Relaxed structures: TiN(001) on ZnO(11−20) (wurtzite structure)

The metal film is strained to fit the substrate, and the learned potential PET-MAD placed it. DFT then relaxed the substrate's upper half and the film's two nearest planes, with the rest of the film rigid.

The substrate's slab alone (36 O and 36 Zn atoms), relaxed in r2SCAN+rVV10:
72
Lattice="-5.5862 0 0 0 -15.5865 0 0 0 27.7243" pbc="T T F"
O -1.825 -14.929 5.5
O -3.763 -12.332 5.5
O -1.825 -9.733 5.5
O -3.763 -7.137 5.5
O -1.825 -4.538 5.5
O -3.763 -1.941 5.5
Zn -2.074 -13.102 5.732
Zn -3.511 -10.505 5.737
Zn -2.074 -7.907 5.732
Zn -3.511 -5.309 5.737
Zn -2.074 -2.711 5.732
Zn -3.511 -0.114 5.737
Zn -0.907 -15.564 7.08
O -4.639 -14.938 7.119
Zn -4.68 -12.966 7.082
O -0.948 -12.341 7.118
Zn -0.907 -10.369 7.08
O -4.639 -9.743 7.119
Zn -4.68 -7.77 7.082
O -0.948 -7.146 7.118
Zn -0.907 -5.173 7.08
O -4.639 -4.547 7.119
Zn -4.68 -2.575 7.082
O -0.948 -1.95 7.118
O -1.862 -14.962 8.748
Zn -1.862 -12.991 8.748
O -3.724 -12.364 8.748
Zn -3.724 -10.393 8.748
O -1.862 -9.767 8.748
Zn -1.862 -7.795 8.748
O -3.724 -7.169 8.748
Zn -3.724 -5.197 8.748
O -1.862 -4.571 8.748
Zn -1.862 -2.6 8.748
O -3.724 -1.973 8.748
Zn -3.724 -0.002 8.748
Zn -4.676 -13.045 10.318
Zn -0.932 -10.452 10.327
O -4.701 -9.717 10.298
O -0.935 -7.132 10.347
Zn -0.901 -5.161 10.344
O -4.662 -15.005 10.367
O -0.951 -12.415 10.377
Zn -4.66 -7.734 10.362
O -4.601 -4.572 10.394
Zn -4.653 -2.584 10.364
O -0.959 -2.005 10.392
Zn -0.955 -0.023 10.357
Zn -3.795 -10.343 11.846
O -3.797 -12.308 11.933
O -1.856 -9.788 11.863
O -1.885 -14.926 11.977
Zn -1.942 -12.967 12.021
Zn -1.829 -7.855 11.975
O -3.693 -7.226 12.008
Zn -3.636 -5.254 12.032
O -1.782 -4.61 12.043
O -3.754 -1.938 12.019
Zn -3.742 -15.536 12.075
Zn -1.914 -2.62 12.062
Zn -5.019 -12.85 13.342
Zn -0.61 -5.535 13.313
Zn -4.908 -2.787 13.353
Zn -0.72 -0.079 13.361
O -4.715 -14.703 13.536
Zn -4.667 -8.218 13.463
O -0.751 -7.386 13.543
O -1.151 -12.176 13.648
O -4.595 -4.597 13.584
O -0.953 -1.903 13.587
Zn -2.036 -10.55 13.681
O -3.824 -9.848 13.777

The substrate's slab alone (36 O and 36 Zn atoms), relaxed in r2SCAN+rVV10:
72
Lattice="-5.5862 0 0 0 -15.5865 0 0 0 27.7243" pbc="T T F"
O -1.825 -14.929 5.5
O -3.763 -12.332 5.5
O -1.825 -9.733 5.5
O -3.763 -7.137 5.5
O -1.825 -4.538 5.5
O -3.763 -1.941 5.5
Zn -2.074 -13.102 5.732
Zn -3.511 -10.505 5.737
Zn -2.074 -7.907 5.732
Zn -3.511 -5.309 5.737
Zn -2.074 -2.711 5.732
Zn -3.511 -0.114 5.737
Zn -0.907 -15.564 7.08
O -4.639 -14.938 7.119
Zn -4.68 -12.966 7.082
O -0.948 -12.341 7.118
Zn -0.907 -10.369 7.08
O -4.639 -9.743 7.119
Zn -4.68 -7.77 7.082
O -0.948 -7.146 7.118
Zn -0.907 -5.173 7.08
O -4.639 -4.547 7.119
Zn -4.68 -2.575 7.082
O -0.948 -1.95 7.118
O -1.862 -14.962 8.748
Zn -1.862 -12.991 8.748
O -3.724 -12.364 8.748
Zn -3.724 -10.393 8.748
O -1.862 -9.767 8.748
Zn -1.862 -7.795 8.748
O -3.724 -7.169 8.748
Zn -3.724 -5.197 8.748
O -1.862 -4.571 8.748
Zn -1.862 -2.6 8.748
O -3.724 -1.973 8.748
Zn -3.724 -0.002 8.748
Zn -4.667 -12.998 10.335
Zn -0.919 -10.4 10.335
Zn -4.667 -7.803 10.335
Zn -0.919 -5.205 10.335
Zn -4.667 -2.607 10.335
Zn -0.919 -0.009 10.335
O -4.639 -14.972 10.367
O -0.946 -12.374 10.367
O -4.639 -9.776 10.367
O -0.946 -7.179 10.367
O -4.639 -4.581 10.367
O -0.946 -1.983 10.367
O -1.837 -14.962 11.972
Zn -1.897 -12.994 12.016
O -3.747 -12.365 11.971
Zn -3.688 -10.396 12.016
O -1.837 -9.767 11.972
Zn -1.897 -7.798 12.016
O -3.747 -7.169 11.971
Zn -3.688 -5.201 12.016
O -1.837 -4.571 11.972
Zn -1.897 -2.603 12.016
O -3.747 -1.974 11.971
Zn -3.688 -0.005 12.016
Zn -4.866 -13.132 13.357
Zn -0.717 -10.534 13.357
Zn -4.866 -7.937 13.357
Zn -0.717 -5.339 13.357
Zn -4.866 -2.741 13.357
Zn -0.717 -0.143 13.357
O -4.613 -14.958 13.593
O -0.97 -12.36 13.593
O -4.613 -9.763 13.593
O -0.97 -7.165 13.592
O -4.613 -4.567 13.593
O -0.97 -1.969 13.592

The strained film alone (40 N and 40 Ti atoms), relaxed in r2SCAN+rVV10:
80
Lattice="-5.5862 0 0 0 -15.5865 0 0 0 27.7243" pbc="T T F"
N -5.571 -15.288 15.799
N -2.777 -15.288 15.799
N -5.571 -12.17 15.799
N -2.777 -12.17 15.799
N -5.571 -9.053 15.799
N -2.777 -9.053 15.799
N -5.571 -5.936 15.799
N -2.777 -5.936 15.799
N -5.571 -2.819 15.799
N -2.777 -2.819 15.799
Ti -4.174 -13.729 15.954
Ti -1.381 -13.729 15.954
Ti -4.174 -10.612 15.954
Ti -1.381 -10.612 15.954
Ti -4.174 -7.494 15.954
Ti -1.381 -7.494 15.954
Ti -4.174 -4.377 15.954
Ti -1.381 -4.377 15.954
Ti -4.174 -1.26 15.954
Ti -1.381 -1.26 15.954
Ti -5.571 -15.288 17.969
Ti -2.777 -15.288 17.969
N -4.174 -13.729 17.951
N -1.381 -13.729 17.951
Ti -5.571 -12.17 17.969
Ti -2.777 -12.17 17.969
N -4.174 -10.612 17.951
N -1.381 -10.612 17.951
Ti -5.571 -9.053 17.969
Ti -2.777 -9.053 17.969
N -4.174 -7.494 17.951
N -1.381 -7.494 17.951
Ti -5.571 -5.936 17.969
Ti -2.777 -5.936 17.969
N -4.174 -4.377 17.951
N -1.381 -4.377 17.951
Ti -5.571 -2.818 17.969
Ti -2.777 -2.818 17.969
N -4.174 -1.26 17.951
N -1.381 -1.26 17.951
N -5.571 -15.288 20.083
N -2.778 -15.288 20.083
Ti -4.174 -13.729 20.083
Ti -1.381 -13.729 20.083
N -5.571 -12.171 20.083
N -2.778 -12.171 20.083
Ti -4.174 -10.612 20.083
Ti -1.381 -10.612 20.083
N -5.571 -9.053 20.083
N -2.778 -9.053 20.083
Ti -4.174 -7.495 20.083
Ti -1.381 -7.495 20.083
N -5.571 -5.936 20.083
N -2.778 -5.936 20.083
Ti -4.174 -4.377 20.083
Ti -1.381 -4.377 20.083
N -5.571 -2.819 20.083
N -2.778 -2.819 20.083
Ti -4.174 -1.26 20.083
Ti -1.381 -1.26 20.083
Ti -5.571 -15.288 22.195
Ti -2.778 -15.288 22.195
N -4.174 -13.729 22.195
N -1.381 -13.729 22.195
Ti -5.571 -12.17 22.195
Ti -2.778 -12.17 22.195
N -4.174 -10.612 22.195
N -1.381 -10.612 22.195
Ti -5.571 -9.053 22.195
Ti -2.778 -9.053 22.195
N -4.174 -7.495 22.195
N -1.381 -7.495 22.195
Ti -5.571 -5.936 22.195
Ti -2.778 -5.936 22.195
N -4.174 -4.377 22.195
N -1.381 -4.377 22.195
Ti -5.571 -2.819 22.195
Ti -2.778 -2.819 22.195
N -4.174 -1.26 22.195
N -1.381 -1.26 22.195
